Relaxed structures: Pnma YAlO3(100) on I4/mcm Ba3SiO5(112)

2 cells of YAlO3(100) on 1 of Ba3SiO5(112), with [010] along [11-1]; the film is strained by +3.4% and −0.8% in the plane and −0.9% along its normal. The learned potential PET-MAD placed the film on the substrate, for up to three pairs of terminations. DFT then relaxed up to 6 Å on each side of the interface, with the rest of the substrate held and the rest of the film rigid, and the same atoms of each slab alone.

The interface (28 Al, 30 Ba, 134 O, 10 Si and 28 Y atoms), relaxed in r2SCAN+rVV10:
230
Lattice="7.6082 0 0 0 10.2555 0 0 0 51.2" pbc="T T F"
Ba 6.885 0.659 6.656
Ba 4.019 5.112 6.814
O 4.858 2.615 6.853
Ba 0.96 7.552 7.796
O 6.074 8.958 7.761
O 6.083 6.344 7.91
O 3.689 7.572 7.929
O 1.148 0.052 8.115
O 1.861 5.057 8.071
Si 5.233 2.584 8.431
Si 5.267 7.684 8.362
O 6.857 2.461 8.616
Ba 1.876 2.54 8.698
O 4.534 1.314 9.19
O 4.634 3.926 9.159
O 5.251 7.791 10.005
Ba 3.133 9.604 10.051
Ba 6.911 5.059 10.197
Ba 3.138 5.839 10.268
Ba 6.909 10.253 10.274
O 0.89 7.673 10.438
O 1.75 1.252 11.394
O 1.756 3.869 11.39
Ba 4.349 2.553 11.619
O 7.036 2.576 11.804
O 4.848 0 12.086
Si 1.044 2.564 12.086
O 4.848 5.128 12.086
Si 1.044 7.692 12.086
O 2.656 7.692 12.393
Ba 5.32 7.692 12.603
O 0.318 6.378 12.749
O 0.318 9.005 12.749
O 1.203 2.564 13.719
Ba 2.772 0 13.98
Ba 6.576 0.7 13.98
Ba 6.576 4.428 13.98
Ba 2.772 5.128 13.98
O 4.342 2.564 14.24
O 5.227 6.378 15.211
O 5.227 9.005 15.211
Ba 0.225 7.692 15.357
O 2.888 7.692 15.566
O 0.696 0 15.874
Si 4.5 2.564 15.874
O 0.696 5.128 15.874
Si 4.5 7.692 15.874
O 6.112 2.564 16.181
Ba 1.168 2.564 16.391
O 3.773 1.25 16.537
O 3.773 3.877 16.537
O 4.659 7.692 17.507
Ba 6.228 0 17.768
Ba 6.228 5.128 17.768
Ba 2.424 5.827 17.768
Ba 2.424 9.556 17.768
O 0.19 7.692 18.029
O 1.075 1.25 18.999
O 1.075 3.877 18.999
Ba 3.681 2.564 19.145
O 6.344 2.564 19.355
O 4.16 0.022 19.735
Si 0.349 2.571 19.673
O 4.137 5.067 19.664
Si 0.303 7.678 19.656
O 1.918 7.684 19.965
O 7.178 6.343 20.221
Ba 4.663 7.694 20.241
O 7.165 8.989 20.293
O 0.546 2.578 21.3
Ba 1.863 10.153 21.302
Ba 5.931 4.481 21.448
Ba 1.93 5.42 21.674
Ba 5.89 0.577 21.815
O 4.42 6.309 22.644
O 3.473 1.307 22.767
O 2.28 7.871 23.062
O 4.78 8.82 23.259
O 3.187 3.861 23.482
O 7.474 5.294 23.486
Si 3.808 7.526 23.5
O 0.471 0.109 23.568
O 5.587 2.701 23.557
Si 3.981 2.486 23.741
Ba 0.698 2.839 24.035
Ba 7.304 8.058 24.068
Ba 2.699 9.955 24.747
Ba 5.374 5.028 24.793
O 3.779 7.195 25.145
O 3.636 2.019 25.311
O 1.395 3.474 26.844
O 1.429 8.636 26.806
O 5.658 3.527 26.933
O 5.685 8.59 26.852
Y 3.585 7.638 27.27
Y 3.544 2.611 27.355
O 7.348 0.352 27.704
O 7.318 5.53 27.656
O 3.537 4.822 27.798
O 3.531 9.865 27.781
Al 1.51 4.947 27.884
Al 1.526 10.06 27.941
Al 5.541 10.057 27.892
Y 7.337 2.534 28.027
Al 5.561 4.962 28.012
Y 7.354 7.706 28.041
O 1.968 1.415 28.792
O 5.109 1.421 28.782
O 1.938 6.564 28.774
O 5.11 6.567 28.814
O 1.299 4.014 29.428
O 1.294 9.127 29.446
O 5.752 9.143 29.446
O 5.762 4.022 29.497
Y 3.545 0.016 30.106
Y 3.507 5.163 30.123
O 7.338 2.049 30.326
O 7.332 7.176 30.332
Al 1.634 2.469 30.426
Al 5.432 2.47 30.442
Al 1.628 7.6 30.432
Al 5.43 7.601 30.437
O 3.53 2.904 30.527
O 3.524 8.021 30.543
Y 7.35 4.974 30.775
Y 7.329 10.104 30.758
O 1.974 0.962 31.508
O 5.092 0.962 31.508
O 1.958 6.09 31.511
O 5.085 6.091 31.517
O 1.292 3.522 32.005
O 5.769 3.51 32.024
O 1.287 8.647 32.01
O 5.769 8.648 32.01
Y 3.528 2.397 32.819
Y 3.528 7.525 32.819
O 7.334 0.34 32.973
O 7.334 5.467 32.973
Al 1.628 5.039 33.082
Al 5.431 5.039 33.082
Al 1.628 10.167 33.082
Al 5.431 10.166 33.082
O 3.53 4.611 33.19
O 3.53 9.739 33.19
Y 7.335 2.552 33.342
Y 7.335 7.68 33.342
O 1.971 1.417 34.173
O 5.091 1.415 34.172
O 1.971 6.545 34.173
O 5.091 6.543 34.172
O 1.285 3.979 34.62
O 5.775 3.98 34.62
O 1.285 9.107 34.62
O 5.775 9.108 34.62
Y 3.531 5.118 35.453
Y 3.531 10.246 35.453
O 7.333 2.048 35.604
O 7.333 7.176 35.604
Al 1.628 2.475 35.712
Al 5.432 2.476 35.712
Al 1.628 7.603 35.712
Al 5.432 7.604 35.712
O 3.531 2.904 35.82
O 3.531 8.032 35.82
Y 7.332 4.96 35.974
Y 7.332 10.088 35.974
O 1.971 0.972 36.806
O 5.089 0.97 36.804
O 1.971 6.1 36.806
O 5.089 6.098 36.804
O 1.285 3.533 37.252
O 5.774 3.535 37.252
O 1.285 8.661 37.252
O 5.774 8.663 37.252
Y 3.528 2.397 38.082
Y 3.528 7.525 38.082
O 7.334 0.34 38.236
O 7.334 5.467 38.236
Al 1.628 5.039 38.345
Al 5.431 5.039 38.344
Al 1.628 10.167 38.345
Al 5.431 10.166 38.344
O 3.53 4.611 38.453
O 3.53 9.739 38.453
Y 7.335 2.552 38.605
Y 7.335 7.68 38.605
O 1.971 1.417 39.436
O 5.091 1.415 39.435
O 1.971 6.545 39.436
O 5.091 6.543 39.435
O 1.283 3.969 39.887
O 5.777 3.968 39.887
O 1.283 9.096 39.887
O 5.777 9.096 39.887
Y 3.53 5.109 40.693
Y 3.53 10.236 40.693
O 7.335 2.059 40.925
O 7.335 7.186 40.925
Al 1.654 2.484 41.001
Al 5.407 2.484 40.999
Al 1.654 7.612 41.001
Al 5.407 7.612 40.999
O 3.531 2.907 41.108
O 3.531 8.035 41.108
Y 7.334 4.91 41.27
Y 7.334 10.038 41.27
O 1.96 0.945 41.981
O 5.1 0.946 41.981
O 1.96 6.072 41.981
O 5.1 6.074 41.981
O 1.318 3.541 42.598
O 5.741 3.541 42.598
O 1.318 8.668 42.598
O 5.741 8.668 42.598
Al 1.733 0.019 43.512
Al 5.33 0.02 43.513
Y 3.532 2.399 43.484
Al 1.733 5.147 43.512
Al 5.33 5.148 43.513
Y 3.532 7.527 43.484
O 7.334 0.138 43.559
O 7.334 5.266 43.559
O 3.531 4.621 43.751
O 3.531 9.748 43.751
Y 7.334 2.312 43.869
Y 7.334 7.44 43.869
O 1.738 1.524 44.528
O 5.322 1.525 44.532
O 1.738 6.652 44.528
O 5.322 6.652 44.532

The strained slab of Pnma YAlO3(100) alone (28 Al, 84 O and 28 Y atoms), relaxed in r2SCAN+rVV10:
140
Lattice="7.6082 0 0 0 10.2555 0 0 0 30.72" pbc="T T F"
O 1.496 3.434 6.561
O 5.521 3.434 6.561
O 1.497 8.561 6.56
O 5.521 8.561 6.561
Y 3.509 2.645 7.22
Y 3.509 7.771 7.217
O 7.313 0.327 7.327
O 7.313 5.456 7.326
O 3.508 4.824 7.514
O 3.508 9.949 7.517
Y 7.313 2.546 7.585
Al 1.5 4.932 7.57
Al 5.517 4.933 7.57
Y 7.313 7.676 7.585
Al 1.502 10.059 7.57
Al 5.516 10.059 7.57
O 1.909 1.413 8.469
O 5.108 1.413 8.469
O 1.909 6.541 8.469
O 5.108 6.541 8.469
O 1.281 4.012 9.103
O 5.736 4.012 9.103
O 1.281 9.139 9.104
O 5.735 9.14 9.104
Y 3.509 0.034 9.803
Y 3.509 5.165 9.802
O 7.313 2.053 9.963
O 7.313 7.181 9.963
Al 1.58 2.47 10.077
Al 5.438 2.47 10.078
O 3.509 2.889 10.124
Al 1.579 7.597 10.077
Al 5.438 7.597 10.078
O 3.508 8.016 10.126
Y 7.313 4.979 10.392
Y 7.312 10.107 10.391
O 1.946 0.979 11.171
O 5.071 0.979 11.17
O 1.946 6.107 11.171
O 5.071 6.106 11.171
O 1.276 3.526 11.655
O 5.743 3.526 11.655
O 1.276 8.654 11.655
O 5.742 8.653 11.655
Y 3.507 2.405 12.461
Y 3.507 7.532 12.461
O 7.313 0.347 12.615
O 7.313 5.475 12.615
Al 1.607 5.047 12.725
Al 5.41 5.046 12.724
Al 1.607 10.174 12.725
Al 5.41 10.174 12.724
O 3.509 4.619 12.832
O 3.509 9.746 12.832
Y 7.315 2.56 12.984
Y 7.315 7.688 12.984
O 1.95 1.425 13.816
O 5.07 1.423 13.814
O 1.95 6.553 13.816
O 5.07 6.551 13.814
O 1.264 3.986 14.262
O 5.754 3.988 14.262
O 1.264 9.114 14.262
O 5.754 9.116 14.262
Y 3.51 5.126 15.095
Y 3.51 10.254 15.095
O 7.312 2.056 15.246
O 7.312 7.184 15.246
Al 1.607 2.483 15.354
Al 5.411 2.484 15.354
Al 1.607 7.611 15.354
Al 5.411 7.612 15.354
O 3.51 2.912 15.462
O 3.51 8.04 15.462
Y 7.311 4.968 15.616
Y 7.311 10.096 15.616
O 1.95 0.98 16.448
O 5.068 0.978 16.446
O 1.95 6.108 16.448
O 5.068 6.106 16.446
O 1.264 3.541 16.894
O 5.753 3.543 16.894
O 1.264 8.669 16.894
O 5.753 8.671 16.894
Y 3.507 2.405 17.724
Y 3.507 7.532 17.724
O 7.313 0.347 17.878
O 7.313 5.475 17.878
Al 1.607 5.047 17.987
Al 5.41 5.046 17.987
Al 1.607 10.174 17.987
Al 5.41 10.174 17.987
O 3.509 4.619 18.095
O 3.509 9.746 18.095
Y 7.315 2.56 18.247
Y 7.315 7.688 18.247
O 1.95 1.425 19.078
O 5.07 1.423 19.077
O 1.95 6.553 19.078
O 5.07 6.551 19.077
O 1.262 3.976 19.529
O 5.756 3.976 19.529
O 1.262 9.104 19.529
O 5.756 9.104 19.529
Y 3.509 5.116 20.335
Y 3.509 10.244 20.335
O 7.314 2.067 20.568
Al 1.633 2.492 20.643
Al 5.386 2.492 20.641
O 7.314 7.194 20.568
Al 1.633 7.619 20.643
Al 5.386 7.619 20.641
O 3.51 2.915 20.751
O 3.51 8.043 20.751
Y 7.313 4.918 20.912
Y 7.313 10.046 20.912
O 1.939 0.952 21.623
O 5.079 0.954 21.623
O 1.939 6.08 21.623
O 5.079 6.082 21.623
O 1.297 3.549 22.24
O 5.72 3.549 22.241
O 1.297 8.676 22.24
O 5.72 8.676 22.241
Y 3.511 2.407 23.126
Y 3.511 7.535 23.126
Al 1.712 0.027 23.154
Al 5.309 0.028 23.155
O 7.313 0.146 23.201
Al 1.712 5.155 23.154
Al 5.309 5.155 23.155
O 7.313 5.274 23.201
O 3.51 4.628 23.394
O 3.51 9.756 23.394
Y 7.314 2.32 23.511
Y 7.314 7.447 23.511
O 1.717 1.532 24.17
O 5.302 1.532 24.174
O 1.717 6.66 24.17
O 5.302 6.66 24.174
